Relaxed point defects in WSi2 (Cccm)

Each is one defect in a periodic cell, named by the atoms that it adds and removes. Nearby atoms may have rearranged, and its site needn't be the most stable one. Unless it was free, the lattice is the bulk crystal's, which may come from another functional.

As in place of one W atom (AsSi64W31), relaxed in r2SCAN:
96
Lattice="0 7.8466 -9.0431 9.0526 -7.8466 0 18.1052 -15.6931 -18.0863" pbc="T T T"
Si 24.892 -14.392 -24.867
Si 22.633 -13.065 -24.869
W 20.37 -11.773 -24.864
Si 23.758 -15.048 -22.613
W 21.503 -13.729 -22.613
Si 19.245 -12.408 -22.618
Si 21.496 -11.118 -22.599
W 19.237 -9.808 -22.608
Si 16.977 -8.498 -22.617
W 22.638 -15.698 -20.36
Si 20.391 -14.4 -20.419
Si 18.082 -13.063 -20.419
Si 18.102 -10.463 -20.352
Si 15.839 -9.144 -20.354
W 20.365 -11.794 -20.333
Si 15.84 -6.551 -20.346
Si 13.582 -5.225 -20.348
Si 23.77 -18.974 -18.086
W 21.508 -17.673 -18.086
Si 19.251 -16.414 -18.086
Si 21.535 -15.058 -18.086
As 19.237 -13.732 -18.086
Si 16.939 -12.405 -18.086
Si 19.222 -11.049 -18.086
W 16.965 -9.79 -18.086
Si 14.704 -8.489 -18.086
Si 16.976 -7.197 -18.086
W 14.728 -5.879 -18.086
Si 12.49 -4.572 -18.086
Si 22.635 -18.319 -15.819
Si 20.372 -17 -15.82
W 18.109 -15.669 -15.84
Si 20.391 -14.4 -15.754
Si 18.082 -13.063 -15.754
W 15.836 -11.765 -15.813
Si 18.102 -10.463 -15.82
Si 15.839 -9.144 -15.819
W 13.585 -7.852 -15.813
Si 15.84 -6.551 -15.826
Si 13.582 -5.225 -15.824
W 11.312 -3.948 -15.84
Si 19.229 -15.055 -13.555
W 16.971 -13.734 -13.559
Si 14.716 -12.415 -13.56
Si 16.968 -11.12 -13.557
W 14.71 -9.808 -13.556
Si 12.453 -8.497 -13.557
Si 14.705 -7.202 -13.56
W 12.45 -5.883 -13.559
Si 10.192 -4.562 -13.555
Si 12.443 -3.272 -13.574
W 10.184 -1.962 -13.565
Si 7.925 -0.652 -13.555
W 18.103 -15.69 -11.308
W 15.846 -11.769 -11.302
Si 13.583 -10.476 -11.298
Si 11.311 -9.135 -11.299
W 13.575 -7.848 -11.302
Si 11.315 -6.547 -11.303
Si 9.053 -5.223 -11.303
W 11.318 -3.927 -11.308
Si 9.058 -2.635 -11.299
Si 6.785 -1.294 -11.298
Si 6.787 1.301 -11.305
Si 4.528 2.628 -11.303
Si 14.716 -11.134 -9.043
W 12.439 -9.807 -9.043
Si 10.171 -8.481 -9.043
Si 12.449 -7.201 -9.043
W 10.184 -5.885 -9.043
Si 7.919 -4.569 -9.043
Si 10.197 -3.289 -9.043
W 7.929 -1.963 -9.043
Si 5.652 -0.636 -9.043
Si 7.878 0.649 -9.043
W 5.64 1.956 -9.043
Si 3.392 3.274 -9.043
Si 13.583 -10.476 -6.789
Si 11.311 -9.135 -6.787
W 9.051 -7.843 -6.778
Si 11.315 -6.547 -6.783
Si 9.053 -5.223 -6.783
W 6.793 -3.922 -6.784
Si 9.058 -2.635 -6.787
Si 6.785 -1.294 -6.789
W 4.523 -0.001 -6.784
Si 10.176 -7.208 -4.532
W 7.918 -5.887 -4.527
Si 5.663 -4.568 -4.527
Si 7.915 -3.273 -4.53
W 5.658 -1.962 -4.53
Si 3.4 -0.65 -4.53
W 6.783 -3.918 -2.274
Si 4.529 -2.626 -2.267
Si 2.267 -1.307 -2.266
W 9.056 -7.822 -2.247

As in place of one Si atom (AsSi63W32), relaxed in r2SCAN:
96
Lattice="0 7.8466 -9.0431 9.0526 -7.8466 0 18.1052 -15.6931 -18.0863" pbc="T T T"
Si 24.893 -14.397 -24.866
Si 22.631 -13.069 -24.869
Si 23.757 -15.048 -22.608
W 21.5 -13.731 -22.609
Si 19.246 -12.414 -22.611
Si 21.494 -11.124 -22.609
W 19.236 -9.805 -22.619
Si 16.977 -8.489 -22.612
Si 18.103 -13.077 -20.356
Si 18.079 -10.453 -20.413
Si 13.583 -5.226 -20.355
W 24.897 -19.615 -20.346
W 22.632 -15.693 -20.347
Si 20.372 -14.398 -20.349
W 20.37 -11.771 -20.347
Si 15.836 -9.142 -20.341
W 18.108 -7.851 -20.348
Si 15.844 -6.548 -20.347
Si 23.767 -18.967 -18.086
W 21.501 -17.656 -18.086
Si 19.233 -16.344 -18.086
Si 21.506 -15.055 -18.086
W 19.237 -13.73 -18.086
Si 16.924 -12.451 -18.086
As 19.236 -11.123 -18.086
W 16.963 -9.804 -18.086
Si 14.706 -8.493 -18.086
Si 16.978 -7.205 -18.086
W 14.718 -5.889 -18.086
Si 12.492 -4.598 -18.086
Si 22.631 -18.319 -15.824
Si 20.371 -16.992 -15.83
W 18.106 -15.691 -15.828
Si 20.372 -14.398 -15.824
Si 18.103 -13.077 -15.817
W 15.845 -11.769 -15.826
Si 18.079 -10.453 -15.76
Si 15.836 -9.142 -15.831
W 13.58 -7.846 -15.825
Si 15.844 -6.548 -15.825
Si 13.583 -5.226 -15.818
W 11.317 -3.925 -15.826
W 9.055 -0.004 -15.824
Si 19.231 -15.047 -13.567
W 16.974 -13.731 -13.564
Si 14.716 -12.415 -13.566
W 14.709 -9.809 -13.565
Si 12.454 -8.491 -13.568
Si 14.704 -7.202 -13.565
W 12.447 -5.884 -13.564
Si 10.193 -4.567 -13.562
Si 12.441 -3.278 -13.563
W 10.184 -1.959 -13.554
Si 7.925 -0.643 -13.56
Si 16.962 -11.127 -13.55
W 15.842 -11.77 -11.302
Si 13.581 -10.47 -11.306
Si 11.318 -9.143 -11.315
W 13.578 -7.848 -11.304
Si 11.317 -6.546 -11.306
Si 9.053 -5.22 -11.303
W 11.317 -3.923 -11.303
Si 9.054 -2.625 -11.3
Si 6.789 -1.3 -11.304
Si 6.788 1.296 -11.306
Si 4.526 2.625 -11.304
Si 14.723 -11.121 -9.043
W 12.453 -9.807 -9.043
Si 10.186 -8.44 -9.043
Si 12.455 -7.201 -9.043
W 10.184 -5.881 -9.043
Si 7.917 -4.567 -9.043
Si 10.192 -3.275 -9.043
W 7.925 -1.96 -9.043
Si 5.656 -0.645 -9.043
Si 7.927 0.638 -9.043
W 5.652 1.957 -9.043
Si 3.389 3.278 -9.043
Si 13.581 -10.47 -6.781
Si 11.318 -9.143 -6.771
Si 11.317 -6.546 -6.78
Si 9.053 -5.22 -6.783
W 6.789 -3.923 -6.784
Si 9.054 -2.625 -6.787
Si 6.789 -1.3 -6.783
W 4.526 -0.001 -6.782
W 2.264 3.923 -6.783
Si 10.179 -7.201 -4.52
W 7.921 -5.884 -4.522
Si 5.664 -4.568 -4.521
Si 7.91 -3.281 -4.536
W 5.657 -1.962 -4.522
Si 3.402 -0.644 -4.519
W 9.053 -7.845 -2.258
Si 4.526 -2.626 -2.262
Si 2.266 -1.299 -2.256
